Relaxed point defects in TiZnIn2O6 (Ibca)

Each is one defect in a periodic cell, named by the atoms that it adds and removes. Nearby atoms may have rearranged, and its site needn't be the most stable one. Unless it was free, the lattice is the bulk crystal's, which may come from another functional.

One O vacancy (In16O47Ti8Zn8, charge +2), loosely relaxed in r2SCAN:
79
Lattice="0 0 9.7845 0 -9.8161 0 9.8827 0 0" pbc="T T T"
In 4.952 -7.419 0.299
In 9.874 -2.458 0.36
O 8.621 -7.957 1.125
O 1.441 -6.646 1.096
O 6.196 -3.113 1.147
O 3.777 -1.63 1.144
O 3.393 -8.601 1.228
O 6.206 -5.957 1.158
O 1.582 -3.799 1.186
O 8.355 -1.096 1.202
O 6.134 -8.652 1.66
O 8.696 -3.758 1.667
O 1.235 -1.183 1.676
Ti 2.464 -2.442 2.424
Ti 7.417 -2.449 2.434
Zn 4.662 -0.056 2.388
Ti 2.271 -7.585 2.527
Ti 7.409 -7.425 2.489
Zn 0.306 -4.841 2.51
Zn 5.398 -4.823 2.512
Zn 9.534 -0.171 2.54
O 1.079 -8.778 3.236
O 8.702 -6.029 3.249
O 3.819 -3.896 3.162
O 6.13 -1.125 3.24
O 1.598 -6.107 3.646
O 8.241 -8.649 3.685
O 6.116 -6.522 3.725
O 6.613 -3.702 3.717
O 1.246 -3.251 3.739
O 3.336 -1.185 3.687
O 3.67 -8.097 3.752
O 8.724 -1.635 3.759
In 9.839 -7.341 4.534
In 4.953 -2.467 4.479
In 7.413 -5.241 4.917
In 2.495 -4.607 4.875
In 7.409 -0.363 4.922
In 2.534 -9.519 4.957
In 4.951 -7.35 5.284
In 0.011 -2.473 5.298
O 1.247 -8.096 5.996
O 3.737 -3.221 6.002
O 6.522 -8.68 6.06
O 8.671 -6.601 6.078
O 3.358 -6.039 6.127
O 8.317 -3.782 6.086
O 6.146 -1.715 6.056
O 1.579 -1.127 6.097
O 3.764 -8.64 6.584
O 6.125 -6.071 6.575
O 1.218 -3.751 6.568
O 8.703 -1.177 6.578
Zn 5.307 -9.813 7.336
Ti 2.459 -7.39 7.294
Ti 7.423 -7.351 7.348
Zn 9.521 -4.867 7.349
Ti 2.493 -2.456 7.296
Ti 7.405 -2.452 7.343
Zn 4.632 -4.912 7.361
Zn 0.315 -0.076 7.409
O 8.745 -8.692 8.129
O 1.089 -6.039 8.081
O 6.099 -3.775 8.127
O 3.804 -1.109 8.093
O 1.645 -8.641 8.582
O 6.125 -8.243 8.599
O 8.187 -6.124 8.638
O 3.328 -3.691 8.572
O 8.698 -3.321 8.634
O 1.209 -1.645 8.637
O 6.619 -1.191 8.602
O 3.717 -6.487 8.724
In 0.022 -7.362 9.379
In 4.956 -2.428 9.365
In 2.306 -5.165 9.591
In 2.518 -0.331 9.746
In 7.469 -9.471 9.768
In 7.354 -4.58 9.784

One O vacancy (In16O47Ti8Zn8, charge +1, atomic moments summing to 0.6 μB), loosely relaxed in r2SCAN:
79
Lattice="0 0 9.7845 0 -9.8161 0 9.8827 0 0" pbc="T T T"
In 7.431 -9.453 0
In 4.924 -7.297 0.395
In 0.002 -2.457 0.364
O 8.637 -7.989 1.133
O 1.361 -6.683 1.102
O 6.196 -3.117 1.133
O 3.764 -1.654 1.14
O 3.362 -8.64 1.201
O 6.426 -5.962 1.224
O 1.586 -3.803 1.189
O 8.344 -1.088 1.198
O 6.123 -8.631 1.687
O 8.71 -3.737 1.675
O 1.224 -1.181 1.672
Ti 7.41 -2.452 2.431
Ti 2.464 -2.447 2.411
Zn 4.637 -0.016 2.427
Ti 2.302 -7.574 2.483
Ti 7.418 -7.394 2.459
Zn 5.357 -4.886 2.492
Zn 0.316 -4.846 2.511
Zn 9.531 -0.141 2.539
O 1.112 -8.772 3.236
O 3.821 -3.883 3.165
O 6.12 -1.119 3.236
O 8.719 -6.018 3.261
O 1.611 -6.114 3.638
O 8.258 -8.642 3.699
O 3.704 -8.178 3.739
O 6.112 -6.525 3.746
O 6.6 -3.717 3.694
O 1.233 -3.26 3.738
O 3.324 -1.202 3.69
O 8.715 -1.628 3.754
In 9.846 -7.343 4.528
In 4.947 -2.473 4.465
In 7.414 -5.248 4.912
In 2.497 -4.606 4.853
In 7.4 -0.347 4.913
In 2.518 -9.528 4.961
In 4.938 -7.36 5.274
In 0.004 -2.468 5.287
O 1.24 -8.092 5.992
O 3.726 -3.212 5.998
O 6.155 -1.738 6.034
O 6.509 -8.691 6.091
O 8.662 -6.614 6.077
O 3.362 -6.039 6.078
O 8.314 -3.783 6.086
O 1.564 -1.135 6.098
O 3.757 -8.646 6.577
O 6.123 -6.073 6.577
O 1.205 -3.76 6.553
O 8.693 -1.169 6.571
Ti 2.455 -7.376 7.307
Ti 2.479 -2.485 7.3
Ti 7.392 -2.441 7.327
Zn 5.28 -9.765 7.382
Ti 7.402 -7.344 7.356
Zn 4.62 -4.932 7.35
Zn 9.541 -4.864 7.368
Zn 0.303 -0.07 7.397
O 8.722 -8.696 8.132
O 1.135 -6.02 8.122
O 6.096 -3.779 8.12
O 3.795 -1.12 8.097
O 1.624 -8.651 8.563
O 3.741 -6.539 8.611
O 8.225 -6.091 8.613
O 3.318 -3.718 8.564
O 8.696 -3.285 8.63
O 1.204 -1.651 8.632
O 6.585 -1.16 8.585
O 6.113 -8.167 8.661
In 0.006 -7.36 9.359
In 4.946 -2.443 9.358
In 2.442 -5.232 9.714
In 2.511 -0.338 9.734
In 7.388 -4.556 9.774

One Zn vacancy (In16O48Ti8Zn7, charge -2), loosely relaxed in r2SCAN:
79
Lattice="0 0 9.7845 0 -9.8161 0 9.8827 0 0" pbc="T T T"
In 7.423 -9.467 0.002
In 2.481 -5.244 0.03
In 7.434 -4.562 0.043
In 2.489 -0.353 0.051
In 0.012 -2.481 0.422
In 4.92 -7.411 0.451
O 3.205 -8.556 1.125
O 6.144 -3.212 1.139
O 3.637 -1.839 1.084
O 8.745 -8.196 1.159
O 1.161 -6.519 1.157
O 6.527 -6.042 1.2
O 1.579 -3.768 1.194
O 8.273 -1.169 1.168
O 6.211 -8.628 1.649
O 3.774 -6.033 1.661
O 8.706 -3.778 1.653
O 1.155 -1.134 1.671
Ti 2.498 -7.402 2.442
Ti 7.366 -7.425 2.449
Zn 0.331 -4.909 2.447
Zn 5.271 -4.909 2.447
Ti 7.366 -2.392 2.445
Zn 9.552 -0.002 2.448
Ti 2.499 -2.412 2.453
O 1.152 -8.685 3.226
O 8.705 -6.04 3.24
O 3.776 -3.786 3.234
O 6.211 -1.189 3.245
O 8.27 -8.648 3.726
O 1.577 -6.049 3.703
O 6.529 -3.772 3.695
O 1.163 -3.296 3.737
O 8.746 -1.623 3.737
O 3.635 -7.977 3.81
O 6.141 -6.603 3.757
O 3.205 -1.26 3.772
In 4.92 -2.404 4.443
In 0.012 -7.336 4.472
In 2.486 -9.463 4.844
In 7.436 -5.255 4.851
In 2.481 -4.572 4.865
In 7.422 -0.352 4.892
In 4.946 -7.361 5.3
In 0.026 -2.448 5.268
O 1.218 -8.128 6.027
O 3.732 -3.199 6.031
O 6.145 -1.694 6.034
O 6.553 -8.677 6.103
O 8.685 -6.587 6.056
O 3.351 -6.031 6.117
O 8.288 -3.762 6.074
O 1.602 -1.123 6.11
O 3.779 -8.682 6.55
O 6.127 -6.049 6.564
O 1.178 -3.754 6.579
O 8.717 -1.155 6.571
Ti 2.47 -7.366 7.345
Ti 7.422 -7.35 7.349
Zn 4.612 -4.91 7.342
Zn 9.556 -4.907 7.34
Ti 2.473 -2.451 7.332
Ti 7.422 -2.468 7.33
Zn 0.344 -0.001 7.341
Zn 5.276 0 7.34
O 8.717 -8.665 8.108
O 1.176 -6.063 8.1
O 6.126 -3.769 8.116
O 3.778 -1.135 8.128
O 1.603 -8.693 8.572
O 6.145 -8.125 8.647
O 3.73 -6.617 8.648
O 8.287 -6.056 8.605
O 3.351 -3.786 8.562
O 8.686 -3.232 8.622
O 6.552 -1.141 8.576
O 1.218 -1.687 8.653
In 0.024 -7.37 9.411
In 4.946 -2.458 9.379

One Ti vacancy (In16O48Ti7Zn8, charge -4), loosely relaxed in r2SCAN:
79
Lattice="0 0 9.7845 0 -9.8161 0 9.8827 0 0" pbc="T T T"
In 7.417 -9.462 0.024
In 2.456 -5.256 0.035
In 7.456 -4.558 0.007
In 4.937 -7.308 0.42
In 0.039 -2.46 0.414
O 3.67 -8.833 0.975
O 0.949 -6.245 1.029
O 6.805 -6.163 1.107
O 4.219 -5.492 1.097
O 6.233 -3.178 1.105
O 3.74 -1.813 1.137
O 8.812 -8.265 1.21
O 1.622 -3.673 1.202
O 8.304 -1.159 1.2
O 1.224 -1.078 1.6
O 6.215 -8.663 1.65
O 8.737 -3.751 1.701
Zn 9.578 -0.006 2.344
Ti 7.413 -7.361 2.447
Zn 0.324 -5.005 2.431
Ti 2.474 -2.456 2.446
Ti 7.414 -2.455 2.447
Zn 4.622 -9.72 2.464
Zn 5.253 -4.902 2.548
O 8.612 -6.06 3.244
O 6.089 -1.157 3.193
O 3.721 -3.829 3.293
O 6.016 -6.459 3.686
O 6.524 -3.749 3.694
O 3.321 -1.235 3.691
O 0.716 -9.243 3.808
O 8.019 -8.559 3.787
O 1.203 -3.1 3.757
O 8.593 -1.733 3.788
O 3.995 -8.479 3.864
O 1.277 -5.897 3.918
In 0.006 -7.418 4.475
In 4.905 -2.448 4.479
In 2.489 -9.468 4.859
In 7.412 -5.262 4.87
In 2.421 -4.566 4.905
In 7.373 -0.35 4.886
In 4.944 -7.395 5.278
In 0.036 -2.356 5.289
O 8.661 -6.623 6.025
O 3.379 -6.061 6.038
O 3.725 -3.222 6.036
O 6.176 -1.744 6.015
O 1.218 -8.109 6.118
O 8.287 -3.775 6.096
O 1.654 -1.116 6.147
O 6.542 -8.706 6.157
O 6.122 -6.067 6.544
O 1.141 -3.714 6.568
O 8.72 -1.121 6.575
O 3.768 -8.677 6.657
Zn 9.579 -4.979 7.232
Zn 0.369 -9.739 7.312
Ti 2.473 -7.362 7.339
Ti 7.415 -7.362 7.339
Ti 2.474 -2.454 7.339
Ti 7.415 -2.454 7.338
Zn 4.579 -4.984 7.366
Zn 5.254 -9.739 7.451
O 1.179 -6.047 8.021
O 8.707 -8.658 8.135
O 6.11 -3.787 8.103
O 3.807 -1.192 8.11
O 8.288 -6.019 8.522
O 3.293 -3.792 8.532
O 1.568 -8.663 8.641
O 3.729 -6.614 8.56
O 1.22 -1.687 8.641
O 6.544 -1.134 8.583
O 6.168 -8.102 8.655
O 8.655 -3.168 8.662
In 0.002 -7.33 9.4
In 4.911 -2.549 9.387
In 2.524 -0.345 9.773

One Ti vacancy (In16O48Ti7Zn8, charge -3, atomic moments summing to 0.9 μB), loosely relaxed in r2SCAN:
79
Lattice="0 0 9.7845 0 -9.8161 0 9.8827 0 0" pbc="T T T"
In 7.427 -9.47 0.004
In 2.438 -5.253 0.037
In 7.453 -4.556 0.001
In 4.949 -7.298 0.401
In 0.035 -2.449 0.409
O 3.683 -8.841 0.993
O 0.893 -6.198 1.03
O 6.782 -6.148 1.122
O 6.225 -3.189 1.111
O 3.759 -1.788 1.149
O 8.787 -8.259 1.203
O 4.161 -5.56 1.165
O 1.634 -3.657 1.193
O 8.295 -1.164 1.194
O 6.206 -8.67 1.645
O 1.215 -1.071 1.606
O 8.738 -3.749 1.698
Ti 7.413 -7.361 2.447
Zn 0.289 -4.977 2.446
Ti 2.474 -2.454 2.445
Ti 7.413 -2.454 2.447
Zn 9.554 -0.002 2.354
Zn 4.658 -9.742 2.453
Zn 5.275 -4.905 2.536
O 6.089 -1.159 3.196
O 8.624 -6.053 3.251
O 3.73 -3.836 3.286
O 0.775 -9.175 3.739
O 6.041 -6.465 3.691
O 6.531 -3.745 3.7
O 1.184 -3.127 3.743
O 3.309 -1.25 3.701
O 8.043 -8.573 3.772
O 8.601 -1.722 3.783
O 4.048 -8.523 3.865
O 1.266 -5.89 3.899
In 9.878 -7.429 4.492
In 4.909 -2.458 4.484
In 2.506 -9.469 4.858
In 7.402 -5.254 4.89
In 2.424 -4.556 4.898
In 7.376 -0.352 4.892
In 4.954 -7.394 5.274
In 0.03 -2.368 5.292
O 8.659 -6.624 6.025
O 3.358 -6.074 6.015
O 3.732 -3.235 6.045
O 6.165 -1.732 6.02
O 1.208 -8.132 6.128
O 8.285 -3.77 6.1
O 1.658 -1.119 6.131
O 6.551 -8.701 6.152
O 6.112 -6.063 6.547
O 1.147 -3.722 6.564
O 8.722 -1.123 6.576
O 3.773 -8.667 6.651
Zn 9.576 -4.969 7.248
Zn 0.375 -9.752 7.321
Ti 2.474 -7.363 7.34
Ti 7.415 -7.362 7.339
Ti 2.473 -2.455 7.339
Ti 7.415 -2.454 7.338
Zn 5.255 -9.754 7.431
Zn 4.576 -4.975 7.36
O 1.173 -6.056 8.03
O 8.717 -8.663 8.132
O 6.109 -3.785 8.102
O 3.8 -1.187 8.114
O 8.277 -6.025 8.527
O 3.29 -3.788 8.547
O 3.74 -6.589 8.551
O 1.214 -1.673 8.633
O 6.546 -1.139 8.579
O 1.588 -8.65 8.663
O 6.168 -8.102 8.654
O 8.665 -3.179 8.657
In 9.874 -7.331 9.404
In 4.918 -2.539 9.384
In 2.521 -0.353 9.78

One In vacancy (In15O48Ti8Zn8, charge -3), loosely relaxed in r2SCAN:
79
Lattice="0 0 9.7845 0 -9.8161 0 9.8827 0 0" pbc="T T T"
In 7.413 -9.443 0
In 2.47 -0.342 0
In 4.869 -7.297 0.395
In 0.042 -2.477 0.396
O 8.672 -8.104 1.126
O 6.165 -3.191 1.142
O 3.337 -8.66 1.165
O 1.154 -6.631 1.235
O 6.533 -6.026 1.192
O 1.62 -3.711 1.238
O 3.751 -1.673 1.158
O 8.279 -1.134 1.197
O 1.164 -1.114 1.626
O 6.107 -8.643 1.66
O 8.722 -3.77 1.659
O 3.859 -6.159 1.896
Zn 0.405 -4.981 2.339
Zn 9.603 -9.792 2.425
Ti 7.413 -7.363 2.441
Ti 2.47 -7.27 2.368
Ti 2.462 -2.567 2.362
Ti 7.421 -2.431 2.44
Zn 4.553 -9.756 2.494
Zn 5.277 -4.917 2.473
O 8.712 -6.058 3.207
O 3.782 -3.772 3.214
O 6.139 -1.131 3.208
O 1.159 -8.699 3.252
O 8.26 -8.682 3.673
O 3.766 -8.209 3.749
O 1.593 -6.053 3.734
O 6.536 -3.762 3.69
O 3.369 -1.149 3.701
O 6.173 -6.604 3.772
O 1.206 -3.233 3.768
O 8.676 -1.695 3.761
In 0.033 -7.379 4.494
In 4.902 -2.423 4.475
In 2.471 -9.486 4.891
In 7.41 -5.252 4.892
In 2.472 -4.553 4.892
In 7.412 -0.346 4.89
In 4.908 -7.378 5.289
In 0.04 -2.424 5.304
O 1.176 -8.208 6.034
O 8.644 -6.614 6.008
O 3.733 -3.226 6.011
O 6.151 -1.701 6.023
O 6.562 -8.685 6.109
O 3.349 -6.051 6.052
O 8.288 -3.763 6.088
O 1.57 -1.148 6.08
O 3.781 -8.699 6.53
O 6.11 -6.06 6.578
O 1.161 -3.77 6.566
O 8.684 -1.134 6.576
Zn 0.389 -9.757 7.291
Ti 7.413 -7.364 7.341
Zn 9.548 -4.911 7.311
Ti 7.402 -2.431 7.34
Zn 5.22 -9.786 7.362
Ti 2.47 -7.268 7.414
Ti 2.482 -2.564 7.415
Zn 4.538 -4.985 7.451
O 1.082 -6.156 7.885
O 8.718 -8.644 8.124
O 6.103 -3.771 8.125
O 3.778 -1.114 8.157
O 3.324 -3.712 8.54
O 1.604 -8.659 8.618
O 3.785 -6.632 8.552
O 8.291 -6.029 8.591
O 8.669 -3.204 8.636
O 1.191 -1.669 8.622
O 6.547 -1.134 8.585
O 6.151 -8.107 8.658
In 0.075 -7.297 9.388
In 4.901 -2.48 9.386
In 7.41 -4.543 9.783

One interstitial O atom (In16O49Ti8Zn8, charge -2), relaxed in r2SCAN:
81
Lattice="0 0 9.7845 0 -9.8161 0 9.8827 0 0" pbc="T T T"
In 7.427 -9.503 0.031
In 7.417 -4.607 0.011
In 2.487 -0.309 0.026
In 4.913 -7.362 0.326
In 9.873 -2.45 0.458
O 8.6 -8.034 1.067
O 1.143 -6.435 1.072
O 6.471 -6.079 1.134
O 3.31 -8.583 1.153
O 1.64 -3.704 1.226
O 6.122 -3.309 1.17
O 3.789 -1.603 1.191
O 8.334 -1.127 1.329
O 6.033 -8.707 1.602
O 3.739 -5.986 1.601
O 8.716 -3.824 1.656
O 1.214 -1.123 1.701
Ti 7.346 -7.386 2.396
Ti 2.472 -7.271 2.441
Zn 0.277 -5.015 2.361
Zn 4.601 -0.024 2.416
Zn 5.227 -4.934 2.45
Ti 2.47 -2.46 2.459
Ti 7.357 -2.506 2.512
Zn 9.613 -0.088 2.587
O 1.101 -8.44 2.863
O 8.647 -6.093 3.223
O 3.744 -3.73 3.242
O 6.128 -1.164 3.214
O 8.008 -8.68 3.555
O 6.063 -6.58 3.709
O 1.542 -5.95 3.661
O 6.422 -3.854 3.711
O 3.369 -1.061 3.724
O 3.606 -8.08 3.769
O 1.279 -3.064 3.812
O 8.443 -2.134 3.912
In 9.794 -7.52 4.393
In 4.943 -2.416 4.497
O 0.066 -0.14 4.614
In 2.252 -9.478 4.804
In 7.413 -5.283 4.884
In 2.451 -4.54 4.903
In 7.593 -0.378 4.945
In 4.941 -7.409 5.265
In 0.11 -2.269 5.333
O 1.354 -7.833 5.892
O 8.598 -6.813 5.944
O 6.235 -1.761 6.036
O 6.515 -8.782 6.069
O 3.433 -5.965 6.066
O 3.769 -3.173 6.062
O 8.316 -3.88 6.15
O 1.804 -1.048 6.325
O 3.764 -8.628 6.589
O 6.143 -6.123 6.558
O 1.219 -3.668 6.566
O 8.737 -1.274 6.758
Ti 2.496 -7.359 7.258
Ti 7.438 -7.389 7.308
Ti 7.409 -2.535 7.33
Zn 5.292 -9.774 7.387
Zn 4.655 -4.961 7.372
Zn 9.609 -4.776 7.427
Ti 2.575 -2.421 7.352
Zn 0.339 -0.131 7.508
O 8.735 -8.728 8.127
O 1.16 -5.984 8.087
O 6.113 -3.821 8.148
O 3.853 -1.098 8.189
O 1.615 -8.634 8.54
O 8.248 -6.095 8.524
O 6.129 -8.227 8.604
O 3.765 -6.498 8.59
O 3.374 -3.697 8.64
O 8.73 -3.315 8.689
O 1.213 -1.652 8.729
O 6.617 -1.232 8.65
In 0.009 -7.339 9.341
In 4.98 -2.446 9.443
In 2.46 -5.203 9.74

One interstitial Zn atom (In16O48Ti8Zn9, charge +2), loosely relaxed in r2SCAN:
81
Lattice="0 0 9.7845 0 -9.8161 0 9.8827 0 0" pbc="T T T"
In 2.449 -0.321 0.007
In 4.937 -7.345 0.367
In -0.001 -2.468 0.391
O 1.317 -6.708 1.074
O 6.088 -3.196 1.133
O 3.659 -1.763 1.143
O 3.416 -8.716 1.195
O 8.71 -8.102 1.158
O 6.559 -6.058 1.217
O 1.562 -3.843 1.236
O 8.237 -1.094 1.224
O 8.644 -3.731 1.574
O 6.148 -8.655 1.71
O 3.808 -6.058 1.682
O 1.124 -1.154 1.682
Zn 0.556 -5.291 2.187
Zn 9.609 -9.679 2.344
Ti 7.208 -2.256 2.33
Ti 7.325 -7.413 2.437
Ti 2.484 -2.45 2.428
Zn 4.558 -9.768 2.503
Ti 2.569 -7.395 2.479
Zn 5.265 -4.908 2.465
O 1.22 -8.651 3.222
O 3.695 -3.758 3.237
O 6.042 -1.082 3.217
O 8.84 -5.846 3.319
Zn 9.031 -3.82 3.463
O 8.323 -8.682 3.673
O 3.807 -8.19 3.744
O 1.716 -6.113 3.682
O 6.506 -3.802 3.664
O 3.294 -1.173 3.709
O 6.208 -6.636 3.787
O 1.065 -3.252 3.831
O 8.552 -1.886 3.788
In 0.005 -7.341 4.495
In 4.916 -2.477 4.512
In 2.465 -9.461 4.906
In 2.438 -4.551 4.915
In 7.44 -0.328 4.923
In 7.279 -5.27 5.041
In 4.932 -7.382 5.327
In 0.08 -2.324 5.48
O 1.173 -8.118 6.038
O 8.566 -6.727 6.007
O 6.225 -1.776 5.985
O 6.481 -8.722 6.116
O 3.31 -6.056 6.071
O 8.38 -3.805 6.056
O 3.757 -3.244 6.065
O 1.66 -1.087 6.167
O 3.713 -8.647 6.574
O 6.055 -6.069 6.612
O 1.241 -3.715 6.633
O 8.72 -1.077 6.584
Zn 0.349 -9.745 7.348
Ti 7.437 -7.371 7.333
Ti 2.46 -7.341 7.321
Zn 4.587 -4.89 7.325
Ti 7.375 -2.434 7.345
Zn 5.235 -9.713 7.423
Zn 9.587 -4.796 7.432
Ti 2.506 -2.443 7.385
O 8.689 -8.665 8.124
O 1.152 -6.008 8.118
O 6.132 -3.756 8.106
O 3.803 -1.091 8.153
O 1.593 -8.652 8.585
O 3.736 -6.574 8.611
O 8.257 -6.059 8.566
O 3.372 -3.739 8.606
O 8.7 -3.243 8.604
O 6.582 -1.164 8.582
O 6.105 -8.192 8.66
O 1.234 -1.697 8.668
In 9.881 -7.347 9.346
In 4.933 -2.431 9.356
In 7.438 -9.443 9.747
In 2.519 -5.249 9.751
In 7.385 -4.57 9.761

One interstitial Zn atom (In16O48Ti8Zn9, charge +1, atomic moments summing to 0.9 μB), loosely relaxed in r2SCAN:
81
Lattice="0 0 9.7845 0 -9.8161 0 9.8827 0 0" pbc="T T T"
In 2.464 -0.329 0.011
In 4.956 -7.359 0.378
In 0.01 -2.473 0.378
O 1.302 -6.689 1.085
O 6.037 -3.317 1.123
O 3.413 -8.711 1.201
O 8.732 -8.102 1.166
O 6.57 -6.081 1.203
O 1.588 -3.828 1.222
O 3.694 -1.741 1.157
O 8.318 -1.102 1.179
O 8.687 -3.795 1.514
O 6.162 -8.664 1.7
O 3.811 -6.063 1.678
O 1.153 -1.151 1.67
Zn 0.536 -5.253 2.193
Ti 7.21 -2.275 2.295
Zn 9.596 -9.716 2.364
Ti 7.341 -7.396 2.439
Zn 5.262 -4.879 2.437
Ti 2.489 -2.436 2.432
Zn 4.585 -9.773 2.511
Ti 2.557 -7.399 2.481
O 1.216 -8.654 3.22
O 3.677 -3.757 3.245
O 8.815 -5.834 3.326
O 6.009 -1.045 3.309
Zn 8.968 -3.77 3.44
O 8.326 -8.646 3.68
O 3.807 -8.193 3.746
O 1.71 -6.116 3.686
O 6.463 -3.802 3.705
O 3.251 -1.183 3.724
O 6.204 -6.643 3.786
O 1.036 -3.28 3.809
O 8.611 -1.779 3.793
In 9.881 -7.329 4.487
In 4.922 -2.462 4.519
In 2.457 -9.45 4.904
In 2.426 -4.546 4.903
In 7.423 -0.331 4.899
In 7.269 -5.258 5.042
In 4.933 -7.388 5.324
In 0.068 -2.319 5.458
O 1.17 -8.112 6.04
O 8.589 -6.691 6.024
O 8.361 -3.78 6.042
O 6.505 -8.706 6.111
O 3.303 -6.054 6.073
O 3.75 -3.243 6.058
O 6.183 -1.731 6.05
O 1.659 -1.084 6.16
O 3.726 -8.659 6.576
O 6.045 -6.078 6.617
O 1.229 -3.719 6.625
O 8.712 -1.073 6.604
Ti 7.444 -7.39 7.333
Ti 2.465 -7.338 7.323
Zn 4.592 -4.882 7.318
Zn 0.35 -9.752 7.355
Zn 5.263 -9.752 7.411
Zn 9.566 -4.8 7.416
Ti 2.507 -2.45 7.378
Ti 7.383 -2.416 7.353
O 8.694 -8.672 8.127
O 1.155 -6.015 8.114
O 6.132 -3.764 8.087
O 3.804 -1.106 8.154
O 1.597 -8.655 8.592
O 3.737 -6.589 8.625
O 8.254 -6.073 8.566
O 3.37 -3.751 8.597
O 8.711 -3.252 8.583
O 6.584 -1.173 8.623
O 6.107 -8.209 8.652
O 1.24 -1.693 8.658
In 9.88 -7.345 9.354
In 4.941 -2.446 9.369
In 7.383 -4.583 9.741
In 7.444 -9.445 9.777
In 2.516 -5.252 9.759

One interstitial Ti atom (In16O48Ti9Zn8, charge +4), loosely relaxed in r2SCAN:
81
Lattice="0 0 9.7845 0 -9.8161 0 9.8827 0 0" pbc="T T T"
In 4.932 -7.329 0.371
In 0.029 -2.473 0.372
O 1.288 -6.667 1.108
O 6.129 -3.178 1.103
O 3.739 -1.717 1.137
O 3.399 -8.707 1.183
O 8.7 -8.081 1.171
O 6.567 -6.034 1.223
O 1.588 -3.799 1.223
O 8.272 -1.072 1.192
O 6.134 -8.656 1.719
O 3.797 -6.06 1.689
O 8.645 -3.655 1.723
O 1.152 -1.165 1.673
Zn 9.636 -9.643 2.311
Zn 0.704 -5.218 2.291
Ti 2.556 -2.389 2.344
Ti 7.161 -2.143 2.259
Ti 7.303 -7.442 2.434
Zn 4.533 -9.751 2.495
Ti 2.564 -7.405 2.462
Zn 5.28 -4.953 2.495
O 1.197 -8.65 3.221
O 6.004 -1.068 3.239
O 3.714 -3.764 3.254
O 8.871 -5.728 3.369
O 6.694 -3.797 3.628
Ti 8.792 -3.832 3.574
O 8.297 -8.647 3.675
O 3.808 -8.229 3.729
O 1.744 -6.149 3.73
O 3.235 -1.209 3.715
O 6.174 -6.587 3.794
O 0.799 -3.471 3.815
O 8.549 -1.867 3.757
In 0 -7.335 4.5
In 4.911 -2.473 4.511
In 2.446 -9.44 4.89
In 2.452 -4.561 4.919
In 7.451 -0.32 4.93
In 7.154 -5.333 5.189
In 4.898 -7.417 5.318
In 0.153 -2.288 5.494
O 8.519 -3.889 5.784
O 6.292 -1.856 5.948
O 8.519 -6.786 5.998
O 6.451 -8.755 6.123
O 1.142 -8.126 6.05
O 3.301 -6.067 6.08
O 3.78 -3.252 6.066
O 1.699 -1.075 6.163
O 3.677 -8.652 6.576
O 1.279 -3.71 6.625
O 8.741 -1.094 6.582
O 5.985 -6.139 6.695
Zn 0.366 -9.71 7.336
Ti 2.442 -7.325 7.316
Zn 5.189 -9.659 7.448
Ti 7.444 -7.428 7.362
Zn 4.552 -4.916 7.361
Zn 9.608 -4.804 7.386
Ti 2.536 -2.449 7.389
Ti 7.374 -2.375 7.378
O 8.686 -8.688 8.141
O 1.142 -5.996 8.115
O 6.166 -3.769 8.068
O 3.83 -1.088 8.155
O 8.248 -6.079 8.548
O 1.567 -8.63 8.599
O 3.72 -6.574 8.624
O 3.386 -3.739 8.619
O 8.729 -3.3 8.599
O 6.62 -1.169 8.579
O 6.081 -8.224 8.678
O 1.257 -1.694 8.655
In 4.956 -2.449 9.319
In 9.877 -7.321 9.367
In 2.493 -5.249 9.749
In 7.379 -4.592 9.728
In 7.444 -9.42 9.754
In 2.464 -0.297 9.751

One interstitial Ti atom (In16O48Ti9Zn8, charge +3, atomic moments summing to 0.9 μB), loosely relaxed in r2SCAN:
81
Lattice="0 0 9.7845 0 -9.8161 0 9.8827 0 0" pbc="T T T"
In 4.937 -7.338 0.378
In 0.033 -2.469 0.362
O 1.278 -6.647 1.112
O 6.096 -3.249 1.115
O 3.403 -8.706 1.191
O 8.705 -8.074 1.173
O 6.564 -6.046 1.213
O 1.609 -3.792 1.211
O 3.738 -1.713 1.151
O 8.316 -1.08 1.182
O 8.692 -3.719 1.644
O 6.146 -8.65 1.721
O 3.796 -6.06 1.684
O 1.167 -1.157 1.668
Zn 9.619 -9.671 2.328
Zn 0.646 -5.181 2.286
Ti 7.217 -2.218 2.275
Ti 7.321 -7.416 2.44
Ti 2.538 -2.392 2.36
Zn 4.565 -9.76 2.502
Ti 2.551 -7.394 2.46
Zn 5.278 -4.924 2.468
O 1.189 -8.651 3.213
O 3.718 -3.761 3.252
O 6.014 -1.076 3.26
O 8.824 -5.76 3.354
Ti 8.727 -3.782 3.56
O 8.293 -8.64 3.676
O 3.797 -8.223 3.73
O 1.732 -6.141 3.714
O 6.661 -3.81 3.681
O 3.226 -1.209 3.726
O 6.162 -6.598 3.793
O 0.836 -3.438 3.792
O 8.608 -1.803 3.79
In 9.876 -7.321 4.482
In 4.919 -2.464 4.505
In 2.438 -9.437 4.884
In 2.438 -4.546 4.9
In 7.434 -0.322 4.915
In 7.178 -5.355 5.182
In 4.892 -7.413 5.317
In 0.154 -2.287 5.476
O 8.51 -3.884 5.807
O 1.141 -8.115 6.041
O 8.52 -6.811 6.007
O 6.278 -1.839 5.97
O 6.448 -8.756 6.124
O 3.291 -6.054 6.075
O 3.776 -3.242 6.057
O 1.695 -1.066 6.169
O 3.676 -8.649 6.577
O 1.28 -3.702 6.627
O 8.741 -1.098 6.594
O 5.985 -6.143 6.69
Zn 0.359 -9.712 7.338
Ti 2.439 -7.319 7.311
Zn 4.56 -4.904 7.348
Zn 5.198 -9.673 7.446
Ti 7.441 -7.44 7.371
Zn 9.605 -4.79 7.385
Ti 2.542 -2.446 7.383
Ti 7.38 -2.372 7.379
O 1.139 -5.995 8.113
O 6.165 -3.771 8.066
O 8.682 -8.693 8.154
O 3.839 -1.092 8.163
O 8.248 -6.078 8.543
O 1.567 -8.631 8.598
O 3.717 -6.582 8.626
O 3.39 -3.743 8.61
O 8.733 -3.293 8.58
O 6.619 -1.18 8.599
O 6.083 -8.236 8.683
O 1.267 -1.691 8.655
In 4.96 -2.458 9.346
In 9.875 -7.32 9.37
In 7.387 -4.59 9.727
In 7.44 -9.435 9.783
In 2.498 -5.247 9.752
In 2.473 -0.3 9.759
